Relaxed point defects in C2B5N5 (P-1)

Each is one defect in a periodic cell, named by the atoms that it adds and removes. Nearby atoms may have rearranged, and its site needn't be the most stable one. Unless it was free, the lattice is the bulk crystal's, which may come from another functional.

One interstitial B atom (B91C36N90, charge +1), relaxed in r2SCAN+rVV10:
217
Lattice="3.5873 6.4739 -6.5936 -3.5875 6.4816 6.5994 18.8705 2.1626 6.7569" pbc="T T T"
C 2.964 6.755 -4.983
C 4.173 6.053 -4.919
B 5.452 6.839 -4.916
B 7.946 6.866 -4.823
C 1.845 9.072 -1.673
C 1.845 10.475 -1.664
C 1.841 6.194 -1.595
N 13.106 6.813 -1.575
B 3.116 8.286 -1.591
B 13.104 8.254 -1.574
B 15.603 8.252 -1.621
N 3.074 2.497 -1.524
B 5.613 3.93 -1.455
N 6.852 4.654 -1.471
B 4.34 6.08 -1.482
B 6.846 6.092 -1.476
B 9.351 6.094 -1.504
B 11.854 6.094 -1.55
N 3.061 6.822 -1.55
N 5.581 6.808 -1.481
N 8.094 6.812 -1.491
N 10.6 6.813 -1.527
B 5.611 8.251 -1.498
B 8.106 8.253 -1.491
B 10.604 8.253 -1.525
N 4.367 8.97 -1.54
N 6.853 8.97 -1.492
N 9.352 8.972 -1.505
N 11.853 8.972 -1.548
B 4.344 10.407 -1.538
B 3.119 3.938 -1.413
N 4.359 4.647 -1.435
C 1.822 4.762 -1.342
B 0.614 4.43 -0.236
C 0.588 3.921 1.304
C 0.592 2.458 1.502
C -0.614 1.739 1.551
N 1.814 1.825 1.6
C -0.66 4.641 1.574
B 3.089 2.561 1.693
N 3.104 3.998 1.746
N 10.603 3.993 1.74
N 13.104 3.994 1.687
B 1.877 4.721 1.66
B 11.853 4.711 1.714
B 14.351 4.714 1.666
C -0.639 6.083 1.659
N 11.856 6.152 1.717
N 14.361 6.155 1.675
N 16.869 6.159 1.659
C 0.58 6.822 1.747
B 10.604 6.87 1.743
B 13.106 6.872 1.694
B 15.611 6.875 1.663
B 18.118 6.883 1.675
C 20.623 8.22 1.749
N 10.605 8.311 1.742
N 13.107 8.313 1.697
N 15.607 8.316 1.668
N 18.099 8.322 1.671
C -0.634 8.927 1.687
B 11.855 9.03 1.717
B 14.354 9.033 1.677
B 16.849 9.037 1.659
B 19.348 9.015 1.695
C -0.628 10.383 1.685
N 11.857 10.47 1.716
N 14.363 10.473 1.676
N 16.875 10.477 1.662
N 19.399 10.479 1.681
C 0.586 11.123 1.722
B 10.604 11.189 1.741
B 13.106 11.19 1.692
B 15.611 11.193 1.662
N 4.329 1.837 1.757
N 6.843 1.834 1.798
B 5.594 2.552 1.798
B 8.1 2.551 1.789
N 5.599 3.993 1.826
N 8.101 3.992 1.795
B 4.359 4.715 1.826
B 6.854 4.711 1.821
B 9.353 4.71 1.77
N 1.816 6.153 1.811
N 6.846 6.151 1.825
N 9.352 6.151 1.77
C 20.617 6.808 1.771
B 5.597 6.87 1.848
B 8.102 6.87 1.799
C 0.579 8.225 1.767
N 5.603 8.31 1.844
N 8.103 8.31 1.794
B 1.863 9.015 1.814
B 6.856 9.029 1.819
B 9.355 9.029 1.768
N 1.821 10.463 1.791
N 4.337 10.47 1.827
N 6.846 10.47 1.809
N 9.352 10.47 1.766
B 3.087 11.194 1.799
B 5.596 11.188 1.815
B 8.101 11.188 1.789
N 3.112 12.631 1.766
N 5.601 12.63 1.801
N 8.101 12.629 1.788
N 4.334 6.152 1.855
B 3.087 6.882 1.862
N 3.112 8.313 1.865
B 4.361 9.031 1.851
N 15.759 2.495 4.927
C 18.291 3.96 4.95
C 19.511 4.67 4.936
C -1.742 6.883 4.932
C -1.737 8.278 4.92
B 15.783 12.566 4.945
N 14.534 13.292 4.946
N 17.047 13.294 4.948
N 10.768 2.498 4.997
N 13.267 2.497 4.956
B 8.267 3.939 5.048
B 10.77 3.939 4.997
B 13.275 3.937 4.963
B 15.787 3.93 4.953
N -0.504 4.66 5.001
N 9.519 4.658 5.023
N 12.025 4.657 4.979
N 14.537 4.654 4.971
N 17.057 4.659 4.995
B -0.461 6.106 5.019
B 9.518 6.099 5.024
B 12.018 6.097 4.981
B 14.514 6.091 4.987
N 10.771 6.817 5
N 13.274 6.814 4.976
N 15.769 6.806 5.048
B 15.789 8.24 5.032
B 10.772 8.257 5.002
B 13.28 8.254 4.984
N 9.521 8.976 5.025
N 12.03 8.973 4.988
N 14.547 8.968 4.995
N 17.072 8.978 5.032
C 19.506 9.098 5.029
B 9.519 10.417 5.025
B 12.019 10.415 4.985
B 14.515 10.411 4.972
B 17.015 10.444 4.982
C 19.504 10.533 5.012
N 8.268 11.135 5.05
N 10.771 11.134 5.001
N 13.273 11.131 4.969
N 15.762 11.128 4.957
C 18.29 11.232 4.971
B 10.77 12.575 5
B 13.276 12.574 4.961
C 18.286 12.635 4.979
N 12.024 13.293 4.979
C 19.501 13.377 5.022
B 3.262 3.939 5.107
B 5.765 3.94 5.094
N 2.005 4.657 5.094
N 4.511 4.658 5.109
N 7.015 4.658 5.075
B 2.027 6.098 5.113
B 4.52 6.099 5.119
B 7.018 6.099 5.078
B 17.009 6.097 5.14
C 19.508 6.097 5.067
N 0.783 6.814 5.096
N 3.27 6.818 5.131
N 5.767 6.818 5.103
N 8.268 6.818 5.051
B 0.754 8.249 5.103
B 3.262 8.258 5.139
B 5.766 8.259 5.106
B 8.269 8.258 5.052
C 18.294 8.344 5.08
N 2.002 8.975 5.147
N 4.511 8.977 5.126
N 7.016 8.977 5.078
B 4.518 10.417 5.12
B 7.018 10.417 5.077
N 5.765 11.135 5.098
C 18.304 6.915 5.308
N 12.014 6.158 8.25
B 13.253 6.882 8.25
N 13.277 8.32 8.239
B 12.019 9.038 8.244
N 12.013 10.478 8.246
N 14.5 10.483 8.239
B 13.256 11.199 8.243
B 14.529 4.736 8.274
C 17.031 4.657 8.299
N 7.016 6.155 8.337
N 9.517 6.156 8.284
N 14.501 6.166 8.273
B 8.265 6.874 8.309
B 10.762 6.877 8.261
B 15.74 6.873 8.338
N 8.267 8.315 8.31
N 10.77 8.317 8.26
N 15.787 8.319 8.298
B 7.015 9.033 8.338
B 9.517 9.035 8.283
B 14.521 9.05 8.259
B 15.746 11.183 8.304
N 15.793 12.633 8.312
C 17.026 6.081 8.363
B 3.266 6.874 8.393
B 5.766 6.873 8.362
N 5.763 8.314 8.365
C 17.016 8.985 8.367
C 17.025 10.392 8.367
B 10.924 8.259 11.535
B 13.417 8.265 11.54
C 15.915 8.342 11.605
C 14.702 9.044 11.55

One interstitial B atom (B91C36N90, charge +3), loosely relaxed in r2SCAN+rVV10:
217
Lattice="3.5873 6.4739 -6.5936 -3.5875 6.4816 6.5994 18.8705 2.1626 6.7569" pbc="T T T"
C 3.016 6.741 -5.305
C 4.182 6.033 -5.066
B 5.473 6.821 -4.894
B 7.972 6.836 -4.787
C 1.791 4.766 -1.745
C 1.808 6.186 -1.743
N 3.037 6.839 -1.666
C 1.806 9.08 -1.712
C 1.829 10.494 -1.689
N 3.009 2.509 -1.628
B 3.072 3.977 -1.649
N 4.316 4.664 -1.588
B 4.306 6.102 -1.591
B 3.093 8.288 -1.645
N 4.332 8.986 -1.564
B 4.318 10.418 -1.555
B 5.571 3.947 -1.527
N 6.809 4.664 -1.506
B 6.811 6.106 -1.504
B 9.314 6.105 -1.493
B 11.813 6.106 -1.512
N 5.549 6.825 -1.537
N 8.059 6.824 -1.494
N 10.565 6.824 -1.503
N 13.069 6.828 -1.522
B 5.581 8.265 -1.523
B 8.071 8.265 -1.489
B 10.567 8.265 -1.503
B 13.067 8.268 -1.526
B 15.565 8.272 -1.546
N 6.819 8.985 -1.497
N 9.317 8.984 -1.492
N 11.821 8.985 -1.512
C 20.658 8.181 1.003
C -0.593 1.704 1.418
B 19.358 8.976 1.409
C -0.616 10.333 1.431
B 18.143 6.822 1.532
N 18.131 8.261 1.51
C -0.605 8.872 1.549
N 19.405 10.414 1.541
C 0.614 11.083 1.516
C 0.624 2.448 1.595
C -0.597 4.557 1.6
C -0.604 6.015 1.628
C 0.603 8.18 1.646
B 16.875 8.981 1.636
N 1.844 1.795 1.683
C 0.611 3.861 1.651
B 1.895 4.659 1.73
N 1.843 6.112 1.729
N 14.394 6.106 1.74
N 16.906 6.097 1.657
C 0.615 6.762 1.668
B 13.131 6.832 1.737
B 15.637 6.824 1.688
N 13.137 8.272 1.732
N 15.64 8.264 1.683
B 1.884 8.972 1.693
B 14.38 8.986 1.715
N 1.821 10.441 1.659
N 16.898 10.422 1.696
N 4.361 1.801 1.798
N 6.872 1.803 1.809
B 3.124 2.529 1.764
B 5.625 2.522 1.811
B 8.127 2.523 1.801
N 3.136 3.961 1.77
N 5.628 3.962 1.807
N 8.129 3.963 1.799
N 10.632 3.96 1.783
N 13.137 3.954 1.811
B 4.389 4.682 1.8
B 6.881 4.682 1.808
B 9.378 4.682 1.787
B 11.875 4.678 1.775
B 14.373 4.672 1.803
N 4.359 6.121 1.797
N 6.871 6.123 1.807
N 9.379 6.122 1.786
N 11.886 6.116 1.761
B 3.117 6.845 1.77
B 5.622 6.841 1.809
B 8.126 6.842 1.798
B 10.628 6.839 1.768
N 3.126 8.284 1.762
N 5.622 8.283 1.807
N 8.127 8.282 1.801
N 10.632 8.279 1.768
B 4.383 9 1.793
B 6.878 9.001 1.81
B 9.378 8.999 1.786
B 11.879 8.994 1.75
N 4.35 10.441 1.792
N 6.868 10.441 1.812
N 9.378 10.44 1.791
N 11.886 10.436 1.767
N 14.393 10.43 1.751
B 13.131 11.147 1.777
B 15.637 11.136 1.779
B 3.115 11.171 1.756
B 5.62 11.16 1.814
B 8.125 11.159 1.805
B 10.628 11.156 1.782
N 3.124 12.601 1.783
N 5.623 12.599 1.818
N 8.127 12.6 1.807
C -1.808 6.911 4.919
C 18.247 6.954 4.931
C -1.79 8.344 4.909
C 18.248 8.366 4.939
N 17.008 9.026 4.942
B 14.467 1.791 5.016
N 13.252 2.521 5.043
N 15.807 2.484 4.989
B 13.239 3.965 5.042
B 15.757 3.985 4.99
C 18.231 4.05 4.974
N -0.545 4.681 4.987
N 14.514 4.676 5.027
N 17.012 4.708 4.955
C 19.441 4.767 4.996
B -0.504 6.128 4.995
B 14.478 6.133 5.02
B 16.97 6.17 4.954
C 19.449 6.239 4.971
N 15.722 6.854 4.982
B 0.716 8.258 5.042
B 13.236 8.285 5.049
B 15.742 8.292 4.978
N 14.497 9.013 5.024
C 19.464 9.097 4.963
B 14.468 10.45 5.016
B 16.969 10.47 4.957
C 19.465 10.556 4.98
N 15.724 11.181 4.985
C 18.248 11.277 4.954
B 13.218 12.593 5.039
B 15.722 12.601 4.988
C 18.281 12.67 4.971
N 14.49 13.322 5.023
N 17.014 13.412 4.961
C 19.485 13.398 5.013
N 10.74 2.516 5.062
B 3.229 3.951 5.106
B 5.73 3.95 5.106
B 8.231 3.951 5.085
B 10.734 3.956 5.066
N 1.966 4.672 5.088
N 4.474 4.67 5.112
N 6.981 4.669 5.099
N 9.488 4.672 5.083
N 11.998 4.676 5.066
B 1.99 6.11 5.096
B 4.482 6.11 5.116
B 6.979 6.109 5.104
B 9.479 6.112 5.09
B 11.98 6.121 5.07
N 0.732 6.828 5.062
N 3.226 6.83 5.11
N 5.728 6.828 5.112
N 8.231 6.828 5.103
N 10.736 6.832 5.095
N 13.237 6.84 5.063
B 3.22 8.269 5.106
B 5.724 8.268 5.113
B 8.226 8.269 5.103
B 10.729 8.274 5.09
N 1.951 8.988 5.076
N 4.467 8.987 5.109
N 6.976 8.987 5.109
N 9.482 8.99 5.103
N 11.988 8.996 5.087
B 4.478 10.427 5.109
B 6.976 10.427 5.104
B 9.474 10.43 5.09
B 11.971 10.436 5.068
N 5.725 11.146 5.107
N 8.228 11.147 5.096
N 10.73 11.152 5.082
N 13.228 11.16 5.051
B 10.724 12.592 5.068
N 11.986 13.317 5.058
C 17.06 13.202 7.981
N 15.832 12.563 8.059
C 17.058 4.611 8.181
B 15.784 11.111 8.243
B 14.551 4.669 8.285
C 17.057 6.011 8.28
C 17.056 10.326 8.296
N 7.046 6.124 8.388
N 9.551 6.119 8.425
N 14.524 6.111 8.429
B 3.292 6.844 8.41
B 5.791 6.843 8.392
B 8.289 6.839 8.401
B 15.781 6.802 8.392
N 5.792 8.284 8.392
N 8.3 8.28 8.407
C 17.06 8.918 8.369
B 7.039 9.002 8.387
B 9.537 9 8.441
N 14.532 10.413 8.41
B 13.29 11.149 8.391
N 12.051 6.113 8.528
B 10.784 6.827 8.507
N 15.816 8.253 8.46
N 12.051 10.425 8.512
B 13.289 6.784 8.635
N 10.809 8.275 8.561
B 14.599 9.009 8.606
B 12.015 9.01 8.661
N 13.322 8.269 9.071
B 13.402 8.317 10.703
C 15.876 8.37 11.609
C 14.599 9.061 11.561
B 13.44 8.3 12.508

One interstitial B atom (B91C36N90, charge -1), loosely relaxed in r2SCAN+rVV10:
217
Lattice="3.5873 6.4739 -6.5936 -3.5875 6.4816 6.5994 18.8705 2.1626 6.7569" pbc="T T T"
C 3.093 6.76 -4.885
C 4.3 6.047 -4.761
B 5.579 6.83 -4.718
B 8.075 6.833 -4.72
N 2.956 2.506 -1.584
B 2.991 3.953 -1.559
C 1.71 4.735 -1.628
C 1.699 6.137 -1.574
N 12.983 6.827 -1.57
B 12.983 8.268 -1.568
B 15.484 8.267 -1.641
B 5.479 3.952 -1.469
N 4.238 4.667 -1.466
B 9.225 6.109 -1.478
B 11.732 6.109 -1.535
N 7.973 6.828 -1.451
N 10.48 6.828 -1.505
B 7.973 8.269 -1.454
B 10.478 8.268 -1.507
N 9.227 8.987 -1.479
N 11.731 8.986 -1.536
N 6.732 4.67 -1.447
B 4.198 6.106 -1.432
B 6.715 6.11 -1.434
N 2.935 6.831 -1.402
N 5.46 6.827 -1.398
B 5.468 8.266 -1.392
N 6.722 8.986 -1.425
B 4.196 10.417 -1.377
C 1.689 10.52 -1.432
B 2.961 8.276 -1.269
N 4.219 8.98 -1.329
C 1.671 9.098 -1.095
B 0.642 8.648 0.095
C -0.422 8.967 1.243
N 17.005 6.127 1.547
B 14.493 4.683 1.635
C -0.471 6.036 1.614
N 14.495 6.124 1.628
B 15.755 6.845 1.593
B 18.27 6.852 1.557
C 0.79 8.172 1.636
N 15.736 8.286 1.6
N 18.231 8.292 1.58
B 14.49 9 1.637
B 16.991 9.006 1.599
C -0.476 10.398 1.591
N 14.491 10.442 1.637
N 17.002 10.448 1.61
B 15.75 11.163 1.623
C -0.493 1.73 1.713
N 10.737 3.96 1.742
N 13.238 3.964 1.672
C -0.485 4.599 1.664
B 11.989 4.68 1.708
N 11.988 6.121 1.706
C 0.733 6.744 1.731
B 10.738 6.837 1.742
B 13.244 6.84 1.669
C 20.762 8.21 1.734
N 10.737 8.278 1.741
N 13.236 8.281 1.666
B 11.988 8.998 1.705
B 19.481 8.998 1.668
N 11.987 10.439 1.704
N 19.516 10.448 1.695
B 10.737 11.156 1.74
B 13.241 11.159 1.671
N 6.982 1.798 1.821
C 0.717 2.473 1.787
B 5.726 2.515 1.843
B 8.232 2.517 1.796
C 0.72 3.877 1.78
N 8.237 3.958 1.801
B 2 4.653 1.842
B 6.986 4.675 1.83
B 9.486 4.677 1.773
N 6.984 6.116 1.842
N 9.486 6.118 1.776
B 8.234 6.835 1.81
N 8.24 8.276 1.814
B 9.487 8.996 1.776
N 6.983 10.437 1.847
N 9.485 10.437 1.775
C 0.717 11.128 1.792
B 8.233 11.155 1.807
N 8.236 12.596 1.802
N 1.959 1.802 1.855
N 4.475 1.798 1.865
B 3.218 2.524 1.865
N 3.256 3.956 1.881
N 5.74 3.956 1.852
B 4.493 4.675 1.876
N 1.967 6.1 1.863
N 4.478 6.116 1.902
B 3.226 6.843 1.911
B 5.731 6.836 1.881
N 5.748 8.276 1.898
B 2.022 8.991 1.87
B 4.502 8.998 1.931
B 6.991 8.996 1.852
N 1.964 10.446 1.892
N 4.477 10.439 1.918
B 3.216 11.167 1.913
B 5.726 11.156 1.875
N 3.247 12.603 1.911
N 5.739 12.596 1.861
N 3.269 8.278 1.962
N 16.918 8.981 4.847
B 16.873 10.437 4.831
N 15.621 11.143 4.794
B 15.657 12.579 4.832
N 16.911 13.303 4.847
N 13.142 2.51 4.917
N 15.633 2.502 4.857
B 13.157 3.95 4.928
B 15.666 3.936 4.876
C 18.164 3.989 4.921
N 14.409 4.665 4.893
N 16.923 4.662 4.872
B 14.394 6.105 4.894
B 16.887 6.109 4.865
N 13.144 6.826 4.924
N 15.634 6.818 4.856
C 18.169 6.892 4.893
C -1.871 8.318 4.932
B 13.157 8.268 4.916
B 15.667 8.257 4.855
C 18.159 8.293 4.921
N 14.406 8.983 4.863
B 14.386 10.424 4.853
N 13.138 11.146 4.897
C 18.138 11.237 4.909
B 13.152 12.588 4.903
N 11.897 13.308 4.949
N 14.399 13.306 4.857
N 10.644 2.511 4.992
B 10.651 3.952 4.997
N 9.397 4.671 5.03
N 11.901 4.669 4.963
C 19.377 4.739 4.994
B 9.398 6.111 5.033
B 11.899 6.11 4.965
C 19.378 6.183 4.997
N 10.647 6.829 4.999
C -1.876 6.912 4.959
B 10.651 8.27 4.998
N 9.397 8.989 5.034
N 11.9 8.987 4.953
B 9.397 10.43 5.033
B 11.896 10.428 4.95
N 10.645 11.148 4.992
B 10.649 12.589 4.992
C 18.143 12.61 4.951
B 5.637 3.953 5.115
B 8.145 3.953 5.059
N 4.384 4.67 5.142
N 6.892 4.671 5.089
B -0.603 6.131 5.074
B 4.391 6.112 5.135
B 6.895 6.112 5.091
N 0.655 6.828 5.113
N 3.145 6.829 5.143
N 5.645 6.83 5.117
N 8.146 6.83 5.065
B 0.626 8.262 5.075
B 3.132 8.272 5.13
B 5.64 8.272 5.118
B 8.146 8.271 5.067
N 1.881 8.992 5.117
N 4.39 8.991 5.135
N 6.894 8.99 5.098
C 19.364 9.02 5.068
B 4.391 10.433 5.136
B 6.894 10.432 5.096
N 5.645 11.15 5.123
N 8.146 11.149 5.066
C 19.377 13.39 5.092
B 3.124 3.952 5.168
N -0.652 4.681 5.174
N 1.869 4.668 5.192
B 1.892 6.111 5.15
C 19.283 10.451 5.346
C 17.188 10.36 8.049
N 14.649 10.454 8.116
B 15.912 11.153 8.09
N 15.937 12.61 8.131
B 14.672 4.704 8.244
N 12.148 6.13 8.209
N 14.643 6.141 8.204
B 10.903 6.846 8.236
B 15.898 6.847 8.246
B 13.401 6.853 8.197
N 10.904 8.288 8.233
N 13.414 8.292 8.173
N 15.936 8.297 8.191
B 12.164 9.008 8.202
B 14.677 9.019 8.16
C 17.175 8.989 8.197
N 12.152 10.449 8.196
B 13.407 11.169 8.156
C 17.174 6.049 8.339
N 7.149 6.124 8.332
N 9.649 6.126 8.264
B 8.401 6.843 8.301
N 8.4 8.284 8.303
B 7.149 9.001 8.338
B 9.655 9.004 8.271
C 17.182 13.287 8.27
C 17.167 4.646 8.371
B 3.397 6.839 8.422
B 5.898 6.84 8.365
N 5.897 8.282 8.367
B 10.803 8.269 11.477
B 13.299 8.274 11.467
C 14.58 9.069 11.511
C 15.789 8.356 11.619

One interstitial B atom (B91C36N90, charge -3), loosely relaxed in r2SCAN+rVV10:
217
Lattice="3.5873 6.4739 -6.5936 -3.5875 6.4816 6.5994 18.8705 2.1626 6.7569" pbc="T T T"
C 3.01 6.727 -4.955
C 4.216 6.024 -4.869
B 5.491 6.812 -4.811
B 7.98 6.817 -4.748
C 1.872 9.056 -2.104
C 1.791 4.749 -1.606
C 1.803 6.153 -1.599
N 13.057 6.849 -1.571
B 3.051 8.299 -1.579
B 13.058 8.29 -1.569
B 15.559 8.293 -1.627
N 3.033 2.509 -1.521
B 3.067 3.956 -1.538
B 5.557 3.952 -1.481
N 4.323 4.662 -1.471
N 6.815 4.674 -1.461
B 4.28 6.105 -1.48
B 6.79 6.119 -1.455
B 9.3 6.123 -1.488
B 11.806 6.128 -1.542
N 3.041 6.814 -1.524
N 8.059 6.838 -1.453
N 10.559 6.844 -1.507
B 8.054 8.281 -1.451
B 10.556 8.285 -1.507
N 4.347 8.995 -1.46
N 9.314 9.001 -1.472
N 11.809 9.005 -1.536
C 1.771 10.431 -1.515
B 4.291 10.427 -1.46
N 5.554 6.83 -1.439
B 5.553 8.279 -1.438
N 6.822 8.997 -1.423
B 1.672 9.091 -0.517
B 1.909 8.97 1.2
C -0.577 1.712 1.625
N 16.917 6.1 1.638
C 0.631 8.173 1.647
N 15.647 8.257 1.644
N 18.14 8.263 1.643
C -0.572 10.341 1.624
C 0.63 2.455 1.71
C 0.626 3.865 1.734
N 10.65 3.938 1.739
N 13.149 3.938 1.677
C -0.585 4.57 1.682
B 11.902 4.655 1.71
B 14.406 4.656 1.661
C -0.589 6.026 1.703
N 1.875 6.1 1.748
N 11.903 6.097 1.711
N 14.406 6.098 1.656
C 0.624 6.777 1.719
B 10.651 6.815 1.747
B 13.159 6.814 1.686
B 15.671 6.816 1.65
B 18.183 6.828 1.666
C 20.684 6.762 1.731
C 20.674 8.179 1.728
N 3.177 8.255 1.687
N 10.652 8.256 1.75
N 13.15 8.255 1.686
C -0.576 8.872 1.662
B 11.903 8.974 1.719
B 14.406 8.974 1.67
B 16.905 8.977 1.654
B 19.403 8.967 1.693
N 1.87 10.436 1.741
N 11.9 10.415 1.717
N 14.403 10.415 1.667
N 16.911 10.416 1.655
N 19.429 10.417 1.692
C 0.652 11.087 1.701
B 10.648 11.133 1.746
B 13.156 11.132 1.692
B 15.666 11.134 1.667
N 1.872 1.789 1.781
N 4.386 1.787 1.849
N 6.896 1.78 1.826
B 3.124 2.517 1.818
B 5.634 2.501 1.838
B 8.142 2.497 1.796
N 3.162 3.95 1.828
N 8.152 3.938 1.804
B 1.904 4.664 1.771
B 4.399 4.667 1.844
B 6.896 4.659 1.829
B 9.398 4.656 1.772
N 6.901 6.098 1.845
N 9.403 6.097 1.781
B 3.132 6.848 1.761
B 5.636 6.82 1.848
B 8.144 6.816 1.813
N 8.154 8.257 1.821
B 4.384 8.967 1.776
B 6.892 8.974 1.834
B 9.397 8.974 1.781
N 4.384 10.42 1.795
N 6.895 10.418 1.826
N 9.398 10.416 1.78
B 3.107 11.144 1.8
B 5.622 11.131 1.819
B 8.138 11.133 1.8
N 5.65 12.579 1.847
N 8.149 12.576 1.802
N 5.655 3.94 1.852
N 4.393 6.1 1.857
N 5.659 8.257 1.863
N 3.159 12.59 1.86
N 13.21 2.54 4.936
N 15.694 2.54 4.895
B 13.234 3.98 4.95
B 15.742 3.972 4.925
N 14.478 4.7 4.93
N 16.996 4.693 4.936
B 14.477 6.141 4.948
N 15.711 6.854 4.937
N 14.484 9.015 4.947
B 14.478 10.457 4.943
N 15.705 11.175 4.915
B 13.229 12.616 4.949
B 15.736 12.613 4.915
N 14.468 13.336 4.915
N 16.972 13.345 4.9
N 10.718 2.536 4.993
B 10.727 3.977 4.999
C 18.24 4.01 4.988
N 9.473 4.693 5.027
N 11.973 4.697 4.971
B 9.475 6.135 5.03
B 11.978 6.139 4.982
B 16.974 6.146 4.96
C -1.799 6.917 5.016
N 10.722 6.854 5.004
N 13.218 6.857 4.959
C 18.248 6.929 4.999
C -1.797 8.309 5.003
B 10.729 8.296 5.006
B 13.241 8.299 4.967
B 15.761 8.296 4.959
C 18.265 8.342 5.026
N 9.473 9.011 5.03
N 11.976 9.015 4.98
N 17.003 9.016 4.975
B 9.472 10.452 5.029
B 11.976 10.456 4.981
B 16.983 10.482 4.96
N 10.719 11.172 5.001
N 13.215 11.174 4.951
C 18.233 11.275 4.976
B 10.723 12.613 5.001
C 18.216 12.668 4.954
N 11.967 13.333 4.969
C 19.426 13.41 5.041
B 3.212 3.963 5.148
B 5.717 3.969 5.111
B 8.222 3.973 5.056
N -0.541 4.678 5.121
N 4.475 4.687 5.132
N 6.974 4.689 5.086
C 19.449 4.759 5.065
B -0.524 6.11 5.093
B 1.972 6.119 5.134
B 4.468 6.127 5.113
B 6.971 6.131 5.078
C 19.452 6.196 5.069
N 0.736 6.831 5.136
N 3.229 6.842 5.127
N 5.726 6.846 5.101
N 8.225 6.85 5.057
B 0.699 8.264 5.1
B 3.206 8.282 5.106
B 5.714 8.288 5.088
B 8.221 8.291 5.053
N 1.96 8.994 5.128
N 4.47 9.002 5.109
N 6.972 9.007 5.078
C 19.468 9.081 5.104
B 4.465 10.443 5.109
B 6.968 10.448 5.076
N 5.724 11.163 5.106
N 8.222 11.168 5.056
N 1.973 4.683 5.154
C 19.488 10.555 5.157
N 12.059 10.421 8.241
C 17.082 4.613 8.332
B 14.586 4.671 8.295
N 7.061 6.101 8.336
N 9.559 6.1 8.28
N 12.056 6.101 8.252
N 14.545 6.105 8.27
B 8.313 6.818 8.307
B 10.816 6.818 8.266
B 13.313 6.821 8.269
B 15.8 6.813 8.338
N 8.312 8.26 8.303
N 10.814 8.26 8.255
N 13.318 8.261 8.255
N 15.827 8.256 8.34
B 7.061 8.978 8.335
B 9.568 8.978 8.28
B 12.076 8.979 8.255
B 14.583 8.987 8.306
N 14.549 10.424 8.274
B 13.319 11.14 8.254
B 15.811 11.128 8.339
N 15.846 12.578 8.286
C 17.078 6.022 8.358
B 3.302 6.819 8.417
B 5.807 6.818 8.364
N 5.811 8.26 8.367
C 17.073 8.925 8.409
C 17.078 10.333 8.42
B 10.877 8.302 11.517
B 13.368 8.312 11.518
C 14.644 9.092 11.565
C 15.856 8.348 11.655
